Relaxed point defects in BaNiO3 (R-3m)

Each is one defect in a periodic cell, named by the atoms that it adds and removes. Nearby atoms may have rearranged, and its site needn't be the most stable one. Unless it was free, the lattice is the bulk crystal's, which may come from another functional.

One O vacancy (Ba24Ni24O71, net moment 2 μB), relaxed in r2SCAN+U:
119
Lattice="2.8277 -1.6326 -18.7045 11.3107 3.2651 -18.7045 2.8277 -11.4279 -18.7045" pbc="T T T"
O 15.629 -9.008 -50.193
Ba 13.994 -8.182 -47.986
O 12.562 -10.584 -47.905
Ni 14.107 -8.118 -44.673
O 12.894 -8.845 -43.412
O 14.119 -6.706 -43.395
Ni 14.126 -8.139 -42.229
Ba 11.289 -9.784 -40.971
O 12.876 -7.433 -41.014
Ba 14.107 -4.88 -40.979
Ni 14.117 -8.15 -39.827
Ba 8.454 -11.411 -38.627
O 9.704 -8.867 -38.62
O 12.867 -8.869 -38.633
O 14.111 -6.71 -38.629
Ba 11.283 -6.514 -38.628
O 12.529 -3.969 -38.553
Ba 14.11 -1.617 -38.628
Ni 14.105 -8.146 -37.434
O 12.85 -7.422 -36.256
O 8.444 -9.576 -36.235
O 9.689 -7.419 -36.231
O 11.274 -4.683 -36.172
O 12.52 -2.525 -36.172
Ni 8.43 -8.132 -35.041
Ni 11.264 -3.238 -34.985
O 5.589 -11.581 -33.871
O 7.168 -8.845 -33.871
O 8.416 -6.69 -33.86
Ba 11.24 -6.503 -33.899
O 12.829 0.954 -33.86
O 9.657 -8.845 -33.832
O 10.012 -3.952 -33.807
O 12.491 -3.947 -33.766
O 11.256 -1.797 -33.807
Ni 8.391 -8.122 -32.639
Ni 11.239 -3.223 -32.594
Ba 5.596 -9.761 -31.637
O 8.37 -9.549 -31.458
O 7.132 -7.399 -31.488
Ba 8.376 -4.857 -31.53
O 9.934 -2.47 -31.486
Ba 11.222 0.072 -31.53
O 9.6 -7.413 -31.437
O 11.206 -4.615 -31.355
O 12.427 -2.499 -31.355
Ni 8.353 -8.124 -30.192
Ni 11.058 -3.119 -30.198
Ba 5.6 -6.396 -29.281
O 5.508 -11.284 -29.246
O 6.87 -8.924 -29.246
O 8.366 -6.502 -29.219
O 6.964 -3.954 -29.201
Ba 8.369 -1.567 -29.213
O 12.642 0.904 -29.219
O 9.921 -4.032 -29.113
O 11.28 -1.678 -29.113
Ni 8.406 -4.839 -28.063
Ni 11.221 0.037 -28.063
Ni 5.725 -9.836 -27.957
O 4.112 -10.491 -27.069
O 5.486 -8.111 -27.069
Ba 8.435 -8.123 -26.853
O 6.99 -5.702 -26.939
O 9.863 -5.701 -26.927
O 8.41 -3.222 -26.867
O 9.823 -0.774 -26.867
O 11.261 1.696 -26.939
Ba 11.202 -3.202 -26.747
Ni 5.601 -6.525 -25.968
Ni 8.453 -1.615 -25.884
O 6.848 -7.258 -24.718
O 4.384 -7.242 -24.69
O 5.624 -5.112 -24.708
Ba 5.633 -9.782 -24.583
Ba 8.439 -4.893 -24.602
O 7.22 -2.335 -24.613
O 9.697 -2.333 -24.617
O 8.46 -0.188 -24.613
Ba 11.284 0.035 -24.602
Ni 5.628 -6.532 -23.524
Ni 8.46 -1.619 -23.445
O 4.054 -10.693 -22.304
O 5.632 -7.959 -22.304
O 4.392 -5.802 -22.31
O 6.877 -5.808 -22.315
Ba 5.635 -3.252 -22.266
O 11.296 1.846 -22.315
O 8.458 -3.057 -22.23
O 7.214 -0.9 -22.235
O 9.704 -0.899 -22.23
Ni 5.633 -6.518 -21.123
Ni 8.457 -1.618 -21.051
O 4.384 -7.233 -19.925
O 5.631 -5.076 -19.928
O 4.048 -2.338 -19.916
O 7.208 -2.337 -19.855
O 8.455 -0.176 -19.855
Ni 5.624 -6.51 -18.73
Ni 8.451 -1.614 -18.665
Ba 2.79 -8.141 -17.564
O 4.37 -5.785 -17.551
Ba 5.614 -3.243 -17.553
Ba 8.443 1.657 -17.553
O 2.787 -3.049 -17.526
O 4.032 -0.892 -17.53
O 7.2 -0.892 -17.481
Ni 2.774 -1.602 -16.337
Ba 2.768 -4.85 -15.195
Ba 5.593 0.036 -15.223
O 4.006 -2.308 -15.127
Ni 2.747 -1.573 -13.934
O 3.971 -0.842 -12.754
O 2.737 -2.975 -12.732
Ni 2.729 -1.539 -11.487
O 1.386 -4.058 -8.223
Ba 2.769 -1.611 -8.149
O 4.235 0.82 -8.137
O 1.226 -0.669 -6.013
